Crystal record: Ag2CdTiTe4 (I-42m)

Ag2CdTiTe4 was built from Ag2CdSnTe4 (I-42m; itself a constructed crystal) by replacing Sn by Ti.

Method
Structure relaxed by r2SCAN in our DFT code. Relaxed separately: the hybrid HSE06 (our DFT code), PBEsol (our DFT code) and the machine-learned potential PET-OMat-S.

Computing times, on virtual CPUs of a shared AMD EPYC server
Method | k-points | One run
r2SCAN (our DFT code) | 7×7×7 | 2.4 min on 1 CPU
PBEsol (our DFT code) | 7×7×7 | 96 s on 1 CPU
revTPSS (VASP) | 7×7×7 | not given
TM (VASP) | 7×7×7 | not given
HSE03 (VASP) | 4×4×4 | not given
HSE06 (our DFT code) | 7×7×7 | 1.8 min on 16 CPUs
PET-OMat-S | n/a | under 1 s on 1 CPU
PBEsol+DMFT (w2dynamics) | 6×6×6 | not given
One run is the wall time to compute the 8-atom cell from scratch, at fixed geometry with those k-points, plus any analysis of its bands, orbitals and charges, which differs between methods. DMFT's k-points and times are for primitive cells, which can have fewer atoms, and one run covers its bands and all the iterations of its loop.

Spin-orbit coupling is left out of the properties listed below, though the crystal holds Te.

Properties
Property | r2SCAN | HSE06 | PBEsol | PET-OMat-S
Band gap (eV) | 0.46 | 0.97 | 0.22 | n/a
Formation energy (eV/atom) | −0.410 | −0.443 | −0.244 | −0.342
Volume per atom (Å³) | 32.47 | 32.67 | 31.22 | 33.22
Bulk modulus (GPa) | n/a | n/a | 48 | 39
Harmonic-mean hole mass (m_e) | 0.70 | 0.65 | n/a | n/a
Shear modulus (GPa) | n/a | n/a | 8 | 9
Debye temperature from elasticity (K) | n/a | n/a | 129 | 131
Highest TO phonon at Γ (cm⁻¹) | 273 | n/a | 273 | 265

In r2SCAN the gap is indirect; the valence edge is mainly Te p; the conduction edge is mainly Ti d. Dynamical mean-field theory (PBEsol+DMFT in w2dynamics; U = 3.7 eV and J = 0.57 eV on Ti d; a static U of 2 eV on Te p) describes the paramagnet at 600 K. Such results depend on U and J, and a gap is typically 0.6 eV off. The paramagnet is an insulator, whose states are 8% Ti d just below the gap and 78% just above. It has a gap of about 0.3 eV and no large unscreened d moment.

Stability
At 0 K, r2SCAN finds no imaginary vibration at the zone centre.

Structure
Tetragonal, I-42m (No. 121), with a = 6.392 Å, c = 12.715 Å
Ag 4d (0, 1/2, 1/4)
Cd 2a (0, 0, 0)
Ti 2b (0, 0, 1/2)
Te 8i (0.265, 0.265, 0.1219)

Ti has 4 Te at 2.63 Å; Cd has 4 Te at 2.86 Å; Ag has 4 Te at 2.79 Å.